Relaxed structures: amorphous SiO2/HfO2 with an oxide layer of 50% B and 50% Ba

Each slab has the added oxide between SiO2 below and HfO2 above. Learned potentials melted, quenched and relaxed it. DFT then relaxed only its middle, for up to 12 steps.

A slab (B4Ba4Hf24O106Si24), relaxed in r2SCAN:
162
Lattice="10.5 0 0 0 10.5 0 0 0 29" pbc="T T F"
O 8.038 7.598 5.169
O 9.515 9.741 5.192
O 1.297 8.131 5.255
O 1.598 0.231 5.419
O 1.614 5.299 5.372
O 8.597 4.931 5.555
O 6.602 9.758 5.648
O 2.584 2.646 5.668
Si 8.099 9.102 5.799
Si 0.568 9.525 5.752
O 4.185 0.449 6.13
Si 8.619 6.443 6.133
Si 1.216 6.733 6.095
O 0.085 3.268 6.167
Si 1.607 3.85 6.176
Si 2.69 1.112 6.252
O 10.165 6.702 6.535
Si 9.147 3.828 6.63
O 7.977 2.748 6.796
Si 5.559 10.349 6.788
O 2.138 6.81 7.43
O 8.351 9.051 7.411
O 0.426 9.484 7.378
O 6.371 1.012 7.535
O 7.773 6.522 7.506
O 2.039 4.202 7.695
O 2.243 1.185 7.821
O 9.152 0.88 7.996
Si 7.746 1.691 7.992
O 5.19 9.317 8.02
O 9.245 4.48 8.139
Si 9.56 9.828 8.166
Si 2.451 5.575 8.443
Si 8.066 5.465 8.686
O 4.051 5.562 8.688
O 6.657 4.666 8.765
Si 2.641 1.202 9.384
O 7.466 2.019 9.55
O 4.148 0.657 9.571
Si 5.308 5.068 9.597
Si 4.958 9.742 9.577
O 9.615 9.365 9.703
O 1.593 5.83 9.788
O 1.659 0.164 10.148
O 8.443 6.08 10.114
O 2.49 2.614 10.204
O 6.406 10.104 10.223
O 4.936 3.745 10.478
O 4.212 8.621 10.464
Si 7.118 0.96 10.737
O 5.909 6.109 10.745
Si 7.402 5.655 11.294
Si 9.336 9.647 11.272
O 7.406 4.031 11.409
Si 1.449 5.976 11.402
O 8.479 0.502 11.451
Si 5.974 3.331 11.673
Si 1.561 0.059 11.765
O 6.154 1.736 11.784
Si 2.215 2.95 11.786
O 1.548 4.417 11.929
O 2.626 6.99 11.889
O 0.052 6.558 11.965
Si 3.656 8.298 11.993
O 8.617 8.405 11.979
O 0.197 9.813 12.113
O 1.487 1.59 12.353
O 2.764 9.674 12.383
O 7.966 6.145 12.705
O 3.46 3.006 12.831
Si 9.295 7.159 12.834
O 5.532 4.014 13.077
O 4.676 8.051 13.157
B 4.263 3.864 13.551
O 9.405 7.392 14.369
Ba 6.894 8.691 14.609
O 3.928 4.398 14.743
O 8.19 0.427 14.803
Ba 3.369 1.281 15.414
B 8.697 1.392 15.411
Ba 3.24 7.245 15.441
Ba 8.552 4.972 15.522
B 5.126 4.423 15.632
O 0.767 5.549 15.811
O 9.242 2.457 15.863
O 5.581 3.178 15.914
O 5.608 5.678 15.879
O 4.928 9.644 15.885
O 1.446 3.185 16.22
B 1.466 4.537 16.406
O 2.141 5.03 17.537
O 9.614 0.624 17.633
O 1.644 0.702 17.586
O 6.902 7.922 17.583
O 9.674 7.909 17.647
O 6.844 0.871 17.71
O 4.343 1.113 17.655
O 4.388 7.713 17.68
O 1.71 7.976 17.669
Hf 0.219 2.368 17.751
O 9.966 4.387 17.8
O 7.165 4.462 17.779
Hf 5.493 9.669 17.791
O 4.57 4.396 17.892
Hf 0.391 6.268 18.034
Hf 5.676 2.668 18.058
Hf 5.659 6.133 18.082
Hf 0.322 9.564 18.167
Hf 8.186 0.791 19.223
Hf 2.975 0.962 19.2
Hf 3.045 7.874 19.249
Hf 8.192 7.904 19.205
O 9.377 2.499 19.325
Hf 8.435 4.345 19.29
Hf 3.099 4.409 19.287
O 4.072 9.678 19.273
O 1.59 2.701 19.389
O 9.385 6.184 19.451
O 4.157 2.64 19.578
O 4.166 6.156 19.594
O 6.83 9.606 19.65
O 9.382 9.583 19.587
O 6.896 2.645 19.699
O 1.587 6.193 19.694
O 6.87 6.223 19.705
O 1.593 9.657 19.727
O 2.733 0.906 21.354
O 7.984 0.905 21.358
O 2.731 4.405 21.356
O 7.983 4.405 21.36
O 2.734 7.905 21.353
O 7.985 7.904 21.359
O 0.205 0.905 21.547
O 5.458 7.904 21.55
O 5.456 0.905 21.551
O 0.203 4.406 21.551
O 5.454 4.403 21.55
O 0.205 7.906 21.55
Hf 1.319 2.657 21.838
Hf 6.571 2.655 21.843
Hf 1.319 6.157 21.837
Hf 6.57 6.153 21.841
Hf 1.321 9.655 21.835
Hf 6.572 9.655 21.84
Hf 3.984 0.903 22.94
Hf 9.236 0.904 22.942
Hf 3.982 4.403 22.941
Hf 9.234 4.404 22.945
Hf 3.984 7.904 22.938
Hf 9.235 7.905 22.943
O 2.688 2.657 23.313
O 7.94 2.657 23.318
O 2.687 6.16 23.311
O 7.938 6.156 23.317
O 2.689 9.658 23.31
O 7.939 9.658 23.316
O 5.13 2.654 23.368
O 10.382 2.653 23.364
O 5.128 6.153 23.363
O 10.381 6.155 23.365
O 5.13 9.653 23.363
O 10.382 9.655 23.363

A slab (B4Ba4Hf24O106Si24), relaxed in r2SCAN:
162
Lattice="10.5 0 0 0 10.5 0 0 0 29" pbc="T T F"
O 6.117 7.909 5.212
O 3.55 8.438 5.151
O 0.806 8.001 5.345
O 8.722 7.001 5.383
O 2.307 5.9 5.592
O 5.354 0.035 5.81
Si 2.321 7.546 5.773
Si 4.986 8.916 5.837
O 6.654 5.325 5.853
Si 7.18 6.887 5.943
O 6.625 2.439 6.214
Si 10.06 7.42 6.249
Si 6.469 0.862 6.734
O 7.717 10.283 6.678
O 0.992 3.598 6.786
Si 6.401 3.985 6.795
Si 1.484 5.181 6.84
O 0.138 6.085 7.01
O 9.618 8.591 7.301
O 4.889 4.062 7.365
O 7.299 7.582 7.428
O 2.421 7.739 7.387
O 4.834 8.659 7.443
Si 8.091 9.01 7.666
O 7.447 4.266 7.995
Si 1.266 2.675 8.12
O 2.571 5.163 8.066
O 0.709 1.144 8.233
Si 3.432 8.661 8.238
O 2.777 10.134 8.23
O 2.889 2.609 8.312
O 6.251 1.048 8.359
Si 3.678 4.028 8.432
Si 1.321 10.312 8.992
O 0.81 8.709 9.104
O 8.022 9.721 9.133
O 0.551 3.537 9.276
Si 7.758 4.941 9.401
O 8.741 6.244 9.507
Si 6.876 0.262 9.682
O 3.742 8.508 9.799
O 4.219 4.083 9.958
O 6.326 5.494 9.951
O 8.605 3.794 10.221
O 5.899 9.726 10.428
Si 10.205 3.73 10.625
O 1.024 10.368 10.66
Si 4.971 5.233 10.823
Si 0.734 8.712 10.75
O 7.288 1.306 10.867
Si 4.397 9.504 10.915
Si 9.368 6.393 11.008
O 3.711 0.452 11.127
O 3.829 6.312 11.093
O 0.01 5.249 11.202
O 9.841 7.94 11.239
O 0.13 2.536 11.608
O 1.82 7.928 11.621
B 3.851 1.554 11.944
O 8.138 5.999 12.041
Si 3.228 7.341 12.216
Si 6.756 1.871 12.322
O 5.126 1.988 12.297
O 5.594 4.958 12.294
O 4.262 8.637 12.264
O 2.743 2.211 12.387
O 7.495 3.324 12.616
Si 7.137 4.896 12.77
Si 1.148 2.17 12.864
O 0.818 0.674 13.463
O 7.267 1.055 13.619
O 3.147 6.799 13.683
O 0.82 3.208 13.998
Ba 8.247 8.009 14.141
O 7.278 5.472 14.252
O 6.197 9.563 14.321
O 10.386 6.67 14.605
O 0.282 8.995 14.641
B 6.742 0.221 14.675
Si 0.902 10.494 14.948
Ba 2.003 5.025 15.118
B 0.542 7.69 15.135
Ba 9.045 2.779 15.439
Ba 4.129 8.587 15.403
B 6.726 5.491 15.565
O 2.357 10.461 15.657
O 7.005 0.614 15.951
O 6.529 6.772 16.018
O 6.586 4.27 16.108
O 0.085 0.694 16.162
O 1.435 7.553 16.185
O 0.294 4.077 16.797
Hf 1.617 0.368 17.683
O 2.729 2.141 17.817
O 7.988 8.933 17.843
O 5.5 9.121 17.76
O 5.459 2.056 17.867
O 7.984 2.264 17.899
O 5.219 5.602 17.937
O 2.868 9.097 17.894
Hf 6.705 0.375 17.98
O 7.829 5.577 18.017
O 2.342 5.579 18.069
Hf 6.525 7.279 18.134
Hf 6.463 3.863 18.151
Hf 1.518 7.547 18.207
Hf 1.316 3.602 18.328
O 0.399 9.404 18.51
O 0.347 1.695 18.677
O 10.268 7.067 19.067
Hf 4.058 2.042 19.43
Hf 9.168 8.934 19.387
Hf 9.143 2.224 19.495
Hf 3.901 5.572 19.46
Hf 9.05 5.556 19.531
Hf 4.145 9.177 19.47
O 5.335 0.34 19.644
O 10.307 4 19.62
O 5.135 7.372 19.65
O 8.178 0.319 19.741
O 5.091 3.832 19.674
O 2.713 0.358 19.837
O 7.771 3.834 19.948
O 7.843 7.344 19.938
O 2.613 7.4 19.937
O 2.639 3.799 19.977
O 3.784 2.101 21.595
O 9.033 2.098 21.593
O 3.785 5.59 21.593
O 9.033 5.595 21.593
O 3.787 9.091 21.589
O 9.039 9.093 21.593
O 1.254 2.094 21.784
O 6.504 2.095 21.787
O 1.255 5.592 21.784
O 6.505 5.593 21.79
O 1.259 9.094 21.792
O 6.51 9.092 21.782
Hf 2.371 0.345 22.074
Hf 7.622 0.345 22.07
Hf 2.374 3.844 22.076
Hf 7.623 3.844 22.076
Hf 2.374 7.342 22.071
Hf 7.626 7.343 22.075
Hf 5.036 2.093 23.18
Hf 10.285 2.094 23.178
Hf 5.036 5.591 23.181
Hf 10.287 5.593 23.179
Hf 5.039 9.091 23.173
Hf 10.286 9.092 23.18
O 3.739 0.346 23.545
O 8.987 0.347 23.546
O 3.743 7.344 23.544
O 0.93 0.345 23.603
O 6.181 0.341 23.595
O 0.934 3.841 23.602
O 6.185 3.84 23.605
O 3.74 3.851 23.554
O 8.991 3.851 23.551
O 0.936 7.341 23.601
O 6.186 7.345 23.602
O 8.993 7.345 23.55

A slab (B4Ba4Hf24O106Si24), relaxed in r2SCAN:
162
Lattice="10.5 0 0 0 10.5 0 0 0 29" pbc="T T F"
O 10.174 3.996 5.133
O 0.719 6.55 5.2
O 10.313 9.225 5.293
O 7.575 3.194 5.434
O 9.475 1.37 5.524
O 2.319 4.42 5.511
O 6.128 1.006 5.61
Si 9.132 2.937 5.841
O 4.923 3.544 5.785
Si 0.816 5 5.765
Si 0.765 8.012 5.904
O 2.261 8.677 5.964
Si 6.217 2.586 6.112
O 4.152 6.164 6.053
Si 10.264 0.127 6.177
O 5.412 8.695 6.187
Si 3.755 4.588 6.284
O 3.888 0.28 6.364
O 1.303 0.606 6.393
Si 5.433 10.312 6.505
Si 2.505 10.096 6.766
Si 4.936 7.294 6.93
O 9.269 3.171 7.445
O 0.504 5.069 7.363
O 6.242 6.45 7.377
O 0.287 7.834 7.448
O 9.679 10.195 7.64
O 6.409 2.52 7.737
O 3.454 4.271 7.847
O 8.171 8.088 7.798
O 6.099 10.469 7.988
Si 9.75 4.507 8.23
O 4.032 7.667 8.234
Si 9.619 8.668 8.198
O 8.523 5.543 8.356
Si 7.463 6.754 8.37
O 2.544 9.824 8.358
Si 6.594 1.3 8.798
Si 3.298 8.719 9.251
Si 3.294 4.486 9.4
O 7.985 0.901 9.481
O 10.32 4.215 9.745
O 2.104 5.51 9.714
O 9.748 8.464 9.802
O 6.858 7.026 9.861
O 5.589 1.659 10.033
O 2.558 3.225 10.104
O 4.722 4.755 10.168
O 4.497 9.304 10.195
O 2.114 8.393 10.32
Si 1.273 4.232 10.607
Si 8.433 0.735 11.03
O 9.948 1.136 11.036
Si 9.407 8.469 11.378
Si 6.833 7.009 11.466
Si 5.798 1.673 11.632
O 8.382 9.716 11.634
Si 1.82 9.15 11.735
O 1.694 0.269 11.846
O 0.908 2.985 11.772
Si 4.936 4.636 11.768
Si 4.682 9.303 11.799
O 7.405 1.623 11.931
O 8.422 7.234 11.92
O 1.311 5.286 11.979
O 6.255 5.6 12.061
O 5.891 8.21 12.122
Si 0.582 1.457 12.16
O 0.331 8.548 12.186
O 5.144 0.307 12.28
O 5.241 3.076 12.25
O 3.271 8.884 12.521
O 3.664 5.095 12.637
B 2.271 5.023 12.957
Ba 9.864 4.223 13.451
O 0.035 1.546 13.659
O 1.891 4.657 14.177
Ba 7.153 8.662 14.846
O 8.074 6.041 15.049
O 7.347 2.897 15.274
Ba 3.532 3.099 15.315
O 7.648 0.549 15.401
B 6.893 1.609 15.657
B 9.268 6.313 15.761
O 9.92 5.112 16.049
O 2.374 0.846 16.063
O 9.609 7.594 16.072
Ba 10.097 1.296 16.226
O 5.197 8.18 16.199
O 5.665 1.518 16.36
Hf 7.514 4.547 16.358
O 5.593 4.697 16.625
B 2.246 10.327 16.867
O 1.089 9.607 17.167
O 1.071 3.253 17.669
O 8.598 3.303 17.726
O 8.316 5.947 17.806
O 3.319 9.983 17.796
Hf 10.162 8.357 17.923
O 8.818 9.866 17.867
O 3.356 6.413 17.997
Hf 4.614 8.156 17.959
O 3.883 2.968 18.106
O 0.55 6.514 18.141
Hf 4.862 1.073 18.175
Hf 10.264 4.672 18.153
Hf 4.766 4.929 18.448
O 5.838 9.682 18.654
O 5.8 6.782 18.843
O 6.515 1.501 19.124
Hf 2.187 2.935 19.39
Hf 7.675 10.095 19.435
O 1.185 1.185 19.465
O 6.426 4.407 19.477
Hf 7.837 2.917 19.569
Hf 7.556 6.272 19.564
Hf 2.062 6.532 19.568
O 0.904 8.427 19.625
Hf 2.164 10.01 19.651
O 1.097 4.665 19.763
O 8.55 8.13 19.807
O 3.716 1.084 19.965
O 8.967 4.686 20.006
O 3.478 8.218 19.985
O 8.837 1.19 20.056
O 3.559 4.744 20.056
O 2.425 2.945 21.661
O 7.676 2.947 21.666
O 2.417 6.431 21.664
O 7.666 6.431 21.666
O 2.424 9.935 21.663
O 7.676 9.934 21.664
O 4.95 2.94 21.858
O 10.199 2.937 21.856
O 4.942 6.439 21.865
O 10.193 6.433 21.86
O 4.946 9.936 21.859
O 10.2 9.931 21.852
Hf 3.835 1.189 22.147
Hf 9.086 1.183 22.146
Hf 9.081 8.182 22.148
Hf 3.829 4.687 22.151
Hf 9.076 4.683 22.151
Hf 3.829 8.186 22.151
Hf 1.167 2.936 23.243
Hf 6.418 2.939 23.248
Hf 1.162 6.431 23.247
Hf 1.166 9.932 23.243
Hf 6.416 9.936 23.245
Hf 6.413 6.436 23.251
O 2.457 1.188 23.612
O 7.709 1.188 23.612
O 2.453 4.685 23.622
O 7.703 4.687 23.627
O 2.454 8.184 23.618
O 7.706 8.184 23.616
O 0.018 1.182 23.671
O 5.269 1.187 23.674
O 0.012 4.683 23.677
O 5.262 4.687 23.68
O 0.015 8.184 23.676
O 5.265 8.191 23.681

A slab (B4Ba4Hf24O106Si24), relaxed in r2SCAN:
162
Lattice="10.5 0 0 0 10.5 0 0 0 29" pbc="T T F"
O 3.506 0.895 5.092
O 6.03 0.002 5.219
O 0.724 1.404 5.242
O 8.492 1.073 5.32
O 3.828 8.836 5.531
Si 4.524 10.298 5.755
Si 2.151 1.126 5.975
Si 9.848 1.529 6.099
O 7.426 4.479 6.148
O 1.508 7.546 6.092
Si 7.138 0.727 6.165
O 4.62 3.964 6.204
O 1.972 4.996 6.301
O 9.909 5.659 6.382
O 9.697 3.078 6.506
Si 2.565 8.672 6.575
O 6.497 2.115 6.735
O 1.912 10.171 6.697
Si 6.124 3.7 6.807
Si 0.924 6.165 6.766
O 2.488 2.455 6.871
Si 3.104 3.962 6.871
Si 8.919 4.444 6.854
O 7.571 10.186 7.348
O 4.598 0.019 7.393
O 9.974 0.565 7.412
O 3.237 8.404 8.05
Si 8.942 10.105 8.23
O 3.309 4.565 8.336
O 0.801 6.593 8.335
O 6.092 4.233 8.35
O 8.658 4.427 8.473
O 9.435 8.549 8.465
Si 4.135 9.627 8.678
Si 10.445 7.571 9.294
Si 7.326 4.165 9.371
O 5.404 8.984 9.486
O 8.814 0.25 9.705
O 3.289 10.446 9.815
Si 2.822 4.441 9.853
O 1.174 4.421 9.973
O 7.306 2.729 10.132
O 3.451 3.019 10.304
O 9.804 6.468 10.303
O 0.851 8.46 10.278
O 7.216 5.252 10.558
O 3.487 5.566 10.825
Si 0.168 5.25 10.965
Si 5.832 8.908 11.06
O 7.404 9.218 11.235
Si 8.551 10.349 11.255
Si 3.322 10.396 11.459
Si 6.981 2.37 11.691
O 9.462 4.403 11.668
Si 3.852 2.635 11.816
O 5.653 7.502 11.779
O 4.834 9.939 11.848
O 5.395 2.192 11.907
Si 0.725 8.866 11.863
O 9.938 9.881 11.946
Si 7.94 4.93 11.983
O 7.897 1.099 12.053
O 2.178 9.508 12.124
O 2.997 1.323 12.166
O 1.117 5.546 12.199
Si 3.641 5.455 12.456
O 7.353 3.595 12.672
O 3.31 3.835 12.776
O 7.682 6.2 12.949
O 5.151 5.457 13.046
O 0.556 7.729 12.978
Si 6.109 6.777 13.171
B 1.316 6.488 13.34
O 2.845 6.593 13.288
Ba 0.798 3.409 14.069
O 5.968 7.515 14.543
O 0.909 5.975 14.56
O 0.917 0.628 14.89
B 2.195 0.343 14.998
O 9.226 2.276 14.999
O 8.382 9.606 14.961
O 3.449 0.199 15.075
Ba 9.241 7.182 15.246
Ba 5.971 10.028 15.613
Hf 9.49 0.31 15.878
B 8.19 2.55 15.87
Ba 3.606 6.628 15.964
O 7.775 3.826 16.203
O 3.52 4.065 16.447
O 7.732 1.409 16.466
O 1.037 3.696 16.582
O 10.489 9.036 16.552
B 2.36 3.529 16.913
O 5.243 8.081 17.809
O 9.817 0.481 17.948
O 5.722 5.505 18.023
O 9.309 5.66 18.034
O 5.281 0.326 18.064
O 2.544 2.836 18.114
Hf 7.508 4.381 18.11
O 2.384 8.121 18.053
O 2.332 0.175 18.2
O 2.233 5.383 18.337
Hf 0.72 9.447 18.286
Hf 0.378 4.226 18.542
O 6.073 3.06 18.624
Hf 4.205 4.112 18.619
Hf 3.963 9.373 18.618
O 8.991 3.156 18.744
Hf 5.768 6.952 19.529
O 7.543 7.93 19.526
O 0.319 7.923 19.554
Hf 5.709 1.376 19.654
Hf 9.41 1.413 19.667
Hf 2.322 1.542 19.732
Hf 2.233 6.813 19.695
O 0.639 2.698 19.838
Hf 9.111 6.801 19.762
O 4.036 2.672 20.037
O 7.564 0.656 20.11
O 7.519 5.386 20.088
O 4.069 5.462 20.122
O 4.013 7.971 20.08
O 0.567 0.156 20.171
O 3.997 0.162 20.247
O 0.466 5.455 20.187
O 2.274 1.374 21.834
O 5.778 1.375 21.835
O 9.279 1.376 21.83
O 2.266 6.626 21.826
O 5.77 6.625 21.822
O 9.281 6.625 21.826
O 2.277 4.098 22.026
O 5.782 4.1 22.024
O 9.28 4.099 22.028
O 2.273 9.35 22.027
O 5.775 9.349 22.018
O 9.274 9.35 22.021
Hf 0.528 5.216 22.314
Hf 4.027 5.215 22.308
Hf 7.531 5.214 22.311
Hf 0.523 10.467 22.314
Hf 4.025 10.466 22.318
Hf 7.526 10.467 22.314
Hf 2.279 2.629 23.417
Hf 5.78 2.632 23.417
Hf 9.28 2.627 23.418
Hf 2.271 7.877 23.411
Hf 5.773 7.879 23.407
Hf 9.274 7.881 23.411
O 0.526 1.336 23.789
O 4.028 1.337 23.791
O 7.533 1.336 23.787
O 0.53 3.778 23.845
O 4.031 3.779 23.837
O 7.529 3.779 23.844
O 0.524 6.587 23.788
O 4.021 6.586 23.777
O 7.524 6.588 23.778
O 0.52 9.029 23.841
O 4.026 9.026 23.839
O 7.521 9.029 23.838

A slab (B4Ba4Hf24O106Si24), relaxed in r2SCAN:
162
Lattice="10.5 0 0 0 10.5 0 0 0 29" pbc="T T F"
O 4.682 3.587 5.184
O 3.889 1.062 5.268
O 7.399 4.626 5.296
O 5.248 6.187 5.262
O 4.439 8.883 5.358
O 2.062 2.992 5.621
O 0.279 1.008 5.701
Si 5.783 4.693 5.679
Si 3.622 2.554 5.907
O 9.86 3.636 5.872
O 9.553 6.292 6.03
O 8.658 9.953 5.957
Si 5.192 7.603 6.056
Si 4.602 10.347 6.066
O 6.201 0.14 6.233
Si 0.587 2.57 6.193
Si 8.778 4.847 6.197
O 6.732 8.081 6.333
O 0.325 8.695 6.468
Si 10.162 10.208 6.498
Si 7.301 9.563 6.736
Si 10.303 7.266 7.122
O 5.727 4.439 7.272
O 4.367 7.405 7.427
O 3.867 2.398 7.527
O 4.069 10.345 7.611
O 8.222 4.952 7.743
O 1.017 6.368 7.738
O 0.714 2.523 7.808
O 10.142 0.188 8.052
O 7.586 9.566 8.338
Si 6.739 4.906 8.43
O 9.318 7.638 8.366
Si 4.22 1.172 8.553
Si 10.347 1.604 8.82
Si 4.479 6.776 8.9
O 3.239 5.691 9.007
O 6.06 6.277 8.981
O 8.882 2.206 9.133
Si 1.668 6.143 9.203
Si 8.267 8.447 9.211
O 5.575 1.403 9.382
O 3.01 1.029 9.58
O 7.014 3.974 9.703
O 1.712 7.607 9.919
O 0.672 5.153 9.986
O 0.62 1.505 10.241
O 4.317 7.723 10.174
Si 8.151 3.002 10.36
Si 2.151 1.749 10.735
O 7.831 8.395 10.685
O 2.559 3.313 10.881
Si 5.688 1.69 11.018
Si 2.909 7.93 10.989
O 9.284 3.777 11.219
O 9.137 6.355 11.171
O 7.277 1.978 11.267
Si 10.186 5.135 11.292
O 2.942 9.423 11.443
O 4.86 3.013 11.456
O 5.128 0.412 11.806
B 3.614 3.502 11.781
Si 8.397 7.521 12.054
O 2.637 1.2 12.181
O 2.686 6.916 12.21
Si 3.694 10.422 12.481
O 0.584 5.33 12.613
O 9.436 8.529 12.691
O 3.382 4.195 12.899
O 7.195 7.061 12.961
Si 1.612 6.39 13.316
O 3.786 9.981 13.966
O 0.528 10.202 13.975
O 0.83 7.539 14.111
Si 10.245 8.872 14.11
B 3.282 4.53 14.253
B 7.34 6.728 14.411
O 2.508 5.682 14.477
O 8.065 5.664 14.724
Ba 2.043 1.422 14.815
O 3.808 3.828 15.22
O 6.67 7.602 15.228
O 0.089 3.089 15.369
O 9.291 8.64 15.386
Ba 7.967 3.14 15.503
Ba 4.08 7.911 15.978
O 6.884 0.328 16.291
O 5.526 2.345 16.466
Ba 10.426 6.245 16.491
Hf 7.603 8.815 16.691
B 5.983 1.127 16.936
O 1.772 1.378 17.309
Hf 0.312 2.785 17.274
Hf 4.155 3.787 17.343
O 4.649 5.763 17.438
O 2.085 4.143 17.462
O 9.286 1.514 17.632
O 5.773 8.696 17.561
O 9.327 4.255 17.686
O 8.384 7.14 17.712
O 5.509 0.813 18.214
O 8.423 9.469 18.528
O 1.722 6.469 18.567
O 2.099 9.577 18.563
O 5.625 3.92 18.814
O 3.506 2.667 19.117
Hf 2.016 1.007 19.23
Hf 8.812 0.742 19.347
Hf 5.316 6.133 19.311
O 0.714 2.833 19.367
Hf 5.376 9.39 19.441
Hf 1.839 4.604 19.456
Hf 8.79 4.165 19.585
Hf 8.589 7.677 19.603
O 4.046 7.829 19.586
O 7.665 2.508 19.678
Hf 1.899 8.06 19.723
Hf 5.481 2.152 19.795
O 6.583 7.839 19.911
O 7.401 5.53 20.004
O 10.46 7.998 20.018
O 3.877 0.344 20.145
O 0.151 0.403 20.099
O 10.473 5.229 20.145
O 6.868 0.24 20.193
O 3.654 5.311 20.15
O 1.873 4.024 21.742
O 5.372 4.024 21.742
O 8.867 4.026 21.745
O 1.883 9.274 21.738
O 5.384 9.274 21.743
O 8.879 9.276 21.739
O 1.876 1.304 21.932
O 5.377 1.302 21.939
O 8.876 1.306 21.936
O 1.877 6.553 21.936
O 5.379 6.553 21.938
O 8.878 6.554 21.937
Hf 0.126 0.191 22.218
Hf 3.626 0.19 22.222
Hf 7.127 0.189 22.225
Hf 0.126 5.44 22.225
Hf 3.627 5.44 22.223
Hf 7.126 5.439 22.226
Hf 1.873 2.775 23.325
Hf 5.373 2.777 23.328
Hf 8.873 2.776 23.329
Hf 1.88 8.027 23.324
Hf 5.381 8.027 23.329
Hf 8.88 8.027 23.326
O 0.126 1.628 23.749
O 3.621 1.632 23.748
O 0.119 4.071 23.699
O 3.622 4.074 23.7
O 7.117 4.071 23.703
O 3.629 6.883 23.748
O 0.129 9.323 23.691
O 3.631 9.325 23.699
O 7.132 9.323 23.701
O 7.125 1.629 23.753
O 0.13 6.881 23.752
O 7.131 6.879 23.753

A slab (B4Ba4Hf24O106Si24), relaxed in r2SCAN:
162
Lattice="10.5 0 0 0 10.5 0 0 0 29" pbc="T T F"
O 6.337 0.711 5.226
O 6.951 3.549 5.156
O 4.456 2.57 5.527
O 8.089 6.135 5.482
O 9.718 8.455 5.539
Si 6.037 2.273 5.668
O 7.079 8.586 5.708
O 1.895 8.942 5.69
O 0.237 0.528 5.833
Si 7.242 4.876 6.128
Si 8.378 7.651 6.074
Si 0.393 9.435 6.132
Si 6.135 9.835 6.147
O 2.039 2.406 6.163
O 3.613 6.975 6.218
O 4.548 9.423 6.197
O 5.799 5.492 6.522
Si 3.227 8.515 6.545
Si 0.662 1.818 6.739
O 9.952 2.892 6.654
Si 3.451 2.865 6.782
O 3.433 4.455 7.064
Si 4.321 5.8 7.088
O 6.229 2.314 7.265
O 8.01 4.345 7.473
O 6.647 10.227 7.645
O 8.595 7.397 7.661
O 0.296 9.447 7.745
Si 8.977 3.139 7.937
O 2.76 8.645 8.119
O 3.767 2.085 8.2
Si 6.831 1.205 8.266
O 0.946 1.65 8.35
O 8.358 1.677 8.368
O 4.397 6.359 8.584
Si 1.286 8.733 8.807
O 0.512 7.299 8.983
Si 9.374 7.452 9.096
O 9.787 3.585 9.228
O 5.816 1.195 9.536
Si 4.329 1.823 9.663
Si 1.45 1.04 9.782
O 8.923 8.828 9.857
O 9.084 6.176 10.016
O 1.187 9.938 9.957
O 3.052 0.979 10.243
Si 3.924 6.503 10.201
O 2.846 7.63 10.415
O 4.551 3.031 10.644
Si 9.899 3.007 10.724
O 0.742 2.076 10.848
B 8.764 5.367 11.042
O 8.71 2.034 11.144
O 3.378 5.177 11.09
O 5.259 6.864 11.096
O 7.354 0.13 11.289
Si 8.301 9.299 11.291
O 7.461 5.377 11.44
O 9.699 4.415 11.533
B 7.639 1.401 11.705
O 7.352 8.101 11.74
Si 4.048 3.915 11.897
Si 6.618 6.694 11.935
Ba 3.132 9.337 12.178
O 0.811 8.311 12.305
O 9.393 9.764 12.377
O 6.922 2.026 12.686
O 5.426 4.258 12.678
O 3.105 3.095 12.919
B 0.078 9.239 12.896
Ba 1.031 5.894 13.066
O 9.118 6.414 13.374
Si 6.438 3.335 13.552
O 6.474 6.526 13.565
O 7.689 4.23 14.093
O 0.485 9.848 14.073
Si 7.901 5.886 14.193
O 0.954 3.322 14.37
Si 2.538 3.553 14.482
O 3.024 5.085 14.57
O 2.77 8.245 14.748
O 5.672 2.782 14.834
O 4.189 10.223 14.836
Ba 9.705 1.57 14.879
B 3.104 9.48 15.216
O 6.907 0.346 15.598
O 3.146 2.709 15.774
O 7.822 6.287 15.781
Ba 4.754 6.449 15.805
Hf 0.525 8.671 15.793
Hf 5.161 1.212 15.892
O 10.377 6.779 15.932
O 2.197 10.028 16.112
O 9.389 9.624 16.274
Si 9.084 6.353 16.84
Hf 7.744 10.206 17.324
O 8.849 1.681 17.476
O 6.297 8.79 17.489
O 3.83 1.094 17.642
O 6.245 4.617 17.615
O 9.143 4.877 17.589
O 6.319 1.593 17.672
Hf 2.446 2.933 17.75
O 1.436 4.575 17.652
O 1.125 1.35 17.792
O 1.116 8.544 17.767
Hf 7.673 3.259 18.136
O 8.972 7.403 18.077
Hf 2.316 10.168 18.162
O 4.277 6.679 18.449
O 3.96 3.322 18.993
O 9.096 10.097 19.04
Hf 10.137 1.379 19.215
Hf 0.139 4.72 19.152
Hf 5.167 5.045 19.201
Hf 5.388 8.293 19.178
Hf 5.126 1.307 19.28
Hf 10.272 8.38 19.267
O 3.874 9.695 19.26
O 9.16 3.194 19.509
O 1.198 3.026 19.71
O 0.724 6.582 19.732
O 6.369 10.23 19.721
O 6.428 3.045 19.757
O 6.425 6.603 19.814
O 1.05 10.155 19.766
O 5.171 1.361 21.386
O 10.423 1.36 21.38
O 5.172 4.86 21.387
O 10.423 4.861 21.381
O 5.173 8.36 21.386
O 10.423 8.36 21.382
O 2.45 1.355 21.582
O 7.698 1.356 21.582
O 2.45 4.856 21.58
O 7.699 4.856 21.581
O 2.451 8.356 21.578
O 7.701 8.355 21.582
Hf 1.338 3.106 21.865
Hf 6.586 3.106 21.87
Hf 1.337 6.605 21.864
Hf 6.587 6.606 21.87
Hf 1.338 10.105 21.865
Hf 6.587 10.104 21.871
Hf 3.923 1.354 22.971
Hf 9.175 1.355 22.966
Hf 3.922 4.855 22.97
Hf 9.174 4.855 22.967
Hf 3.922 8.354 22.969
Hf 9.175 8.354 22.968
O 5.219 3.107 23.344
O 10.47 3.107 23.337
O 5.218 6.608 23.344
O 10.471 6.608 23.339
O 5.218 10.107 23.343
O 10.47 10.109 23.338
O 2.777 3.106 23.392
O 8.03 3.106 23.392
O 2.777 6.605 23.392
O 8.029 6.605 23.395
O 2.778 10.105 23.393
O 8.03 10.105 23.394
